Relaxed structures: R-3m RbLaS2(10-14) on Pm-3m BaSnO3(110)

2 cells of RbLaS2(10-14) on 3 of BaSnO3(110), with [1-210] along [001]; the film is strained by −3.7% and −4.0% in the plane and +2.0% along its normal. The learned potential PET-MAD placed the film on the substrate, for up to three pairs of terminations. DFT then relaxed up to 6 Å on each side of the interface, with the rest of the substrate held and the rest of the film rigid, and the same atoms of each slab alone.

The interface (21 Ba, 12 La, 63 O, 12 Rb, 24 S and 21 Sn atoms), relaxed in r2SCAN+rVV10:
153
Lattice="4.1233 0 0 0 17.4936 0 0 0 51.84" pbc="T T F"
O 2.063 4.47 6.737
O 2.063 10.302 6.737
O 2.063 16.133 6.737
Ba 0.001 5.684 7.746
Ba 0.001 11.515 7.746
Ba 0.001 17.346 7.746
O 0.001 2.621 7.889
O 0.001 8.452 7.889
O 0.001 14.284 7.889
Sn 2.063 2.974 7.987
Sn 2.063 8.805 7.987
Sn 2.063 14.636 7.987
O 2.062 1.304 9.185
O 2.062 7.136 9.185
O 2.062 12.967 9.185
O 2.058 4.23 9.558
O 2.058 10.061 9.558
O 2.058 15.892 9.558
O 4.123 0.017 10.816
Sn 2.061 5.826 10.82
O 4.123 5.848 10.816
Sn 2.061 11.657 10.82
O 4.123 11.679 10.816
Sn 2.061 17.488 10.82
Ba 4.121 2.889 10.867
Ba 4.121 8.72 10.867
Ba 4.121 14.551 10.867
O 2.062 1.458 12.29
O 2.062 4.373 12.29
O 2.062 7.289 12.29
O 2.062 10.205 12.29
O 2.062 13.12 12.29
O 2.062 16.036 12.29
Ba 0 0 13.747
O 0 2.916 13.747
Sn 2.062 2.916 13.747
Ba 0 5.831 13.747
O 0 8.747 13.747
Sn 2.062 8.747 13.747
Ba 0 11.662 13.747
O 0 14.578 13.747
Sn 2.062 14.578 13.747
O 2.062 1.458 15.205
O 2.062 4.373 15.205
O 2.062 7.289 15.205
O 2.062 10.205 15.205
O 2.062 13.12 15.205
O 2.062 16.036 15.205
O 0 0 16.663
Sn 2.062 0 16.663
Ba 0 2.916 16.663
O 0 5.831 16.663
Sn 2.062 5.831 16.663
Ba 0 8.747 16.663
O 0 11.662 16.663
Sn 2.062 11.662 16.663
Ba 0 14.578 16.663
O 2.062 1.458 18.121
O 2.062 4.373 18.121
O 2.062 7.289 18.121
O 2.062 10.205 18.121
O 2.062 13.12 18.121
O 2.062 16.036 18.121
Ba 0 0 19.578
O 0 2.916 19.578
Sn 2.062 2.916 19.578
Ba 0 5.831 19.578
O 0 8.747 19.578
Sn 2.062 8.747 19.578
Ba 0 11.662 19.578
O 0 14.578 19.578
Sn 2.062 14.578 19.578
O 2.062 1.458 21.036
O 2.062 4.373 21.036
O 2.062 7.289 21.036
O 2.062 10.205 21.036
O 2.062 13.12 21.036
O 2.062 16.036 21.036
O 0 0.039 22.439
Ba 0 2.886 22.409
Sn 2.062 5.848 22.532
O 0 5.872 22.494
Ba 0 8.723 22.485
O 0 11.649 22.497
Sn 2.062 11.665 22.494
Ba 0 14.588 22.46
Sn 2.062 17.463 22.491
O 2.062 15.897 23.749
O 2.062 10.081 23.818
O 2.062 4.317 23.851
O 2.062 1.252 24.091
O 2.062 12.96 24.123
O 2.062 7.14 24.227
O 0.001 2.721 25.241
Sn 2.062 2.87 25.213
O 0 14.474 25.17
Sn 2.062 14.646 25.331
Sn 2.062 8.84 25.396
Ba 0.001 11.649 25.442
O 0.001 8.495 25.515
Ba 0 17.372 25.7
Ba 0.001 5.583 25.759
O 2.062 16.141 26.575
O 2.063 4.053 26.747
O 2.063 10.347 26.685
S 0.004 13.267 28.171
La 2.065 11.413 28.901
S 0.004 1.056 29.043
La 2.065 3.162 28.977
S 0.003 5.072 29.029
Rb 2.066 15.809 29.177
Rb 2.065 7.351 29.301
S 0.003 9.611 29.471
S 2.066 2.945 31.939
S 2.066 11.758 31.864
La 0.004 1.023 32.122
Rb 0.004 14.129 32.229
Rb 0.004 5.387 32.32
La 0.004 9.814 32.272
S 2.066 7.846 32.54
S 2.066 16.566 32.461
S 0.006 1.042 35.162
S 0.006 9.788 35.162
Rb 2.066 3.474 35.404
La 2.065 7.849 35.404
Rb 2.066 12.221 35.404
La 2.065 16.596 35.404
S 0.002 5.905 35.648
S 0.002 14.652 35.648
S 2.068 7.831 38.34
S 2.068 16.578 38.34
Rb 0.004 1.517 38.583
La 0.004 5.892 38.582
Rb 0.004 10.264 38.583
La 0.004 14.639 38.582
S 2.064 3.949 38.827
S 2.064 12.695 38.827
S 0.005 5.873 41.518
S 0.005 14.62 41.518
Rb 2.068 8.28 41.749
Rb 2.068 17.027 41.749
La 2.065 3.954 41.76
La 2.065 12.701 41.76
S 0.001 1.972 41.924
S 0.001 10.719 41.924
La 0.002 1.832 44.736
S 2.067 3.823 44.659
La 0.002 10.579 44.736
S 2.067 12.57 44.659
S 2.065 0.016 45.077
Rb 0.007 6.28 45.108
S 2.065 8.763 45.077
Rb 0.007 15.027 45.108

The strained slab of R-3m RbLaS2(10-14) alone (12 La, 12 Rb and 24 S atoms), relaxed in r2SCAN+rVV10:
48
Lattice="4.1233 0 0 0 17.4936 0 0 0 30.24" pbc="T T F"
S 0.009 4.919 7.014
Rb 2.07 7.397 6.975
S 0.008 13.666 7.017
Rb 2.07 16.143 6.982
S 0.009 1.1 7.448
La 2.07 3.087 7.371
S 0.009 9.847 7.448
La 2.07 11.834 7.372
S 2.07 2.959 10.182
S 2.07 11.705 10.183
La 0.008 0.976 10.358
Rb 0.008 5.401 10.374
La 0.008 9.722 10.358
Rb 0.008 14.145 10.383
S 2.069 7.802 10.604
S 2.07 16.549 10.604
S 0.009 0.988 13.296
S 0.009 9.735 13.296
Rb 2.07 3.421 13.539
La 2.069 7.796 13.538
Rb 2.07 12.167 13.539
La 2.069 16.543 13.538
S 0.006 5.852 13.783
S 0.006 14.599 13.783
S 2.071 7.778 16.475
S 2.071 16.525 16.475
Rb 0.008 1.464 16.717
La 0.007 5.839 16.716
Rb 0.008 10.21 16.717
La 0.007 14.586 16.716
S 2.067 3.895 16.961
S 2.067 12.642 16.961
S 0.009 5.819 19.652
S 0.009 14.566 19.652
La 2.068 3.901 19.895
Rb 2.071 8.227 19.884
La 2.068 12.648 19.895
Rb 2.071 16.974 19.884
S 0.005 1.919 20.059
S 0.005 10.666 20.059
S 2.071 3.77 22.793
S 2.071 12.517 22.793
La 0.006 1.779 22.87
La 0.006 10.526 22.87
Rb 0.011 6.227 23.242
S 2.068 8.71 23.212
Rb 0.011 14.974 23.242
S 2.068 17.456 23.212
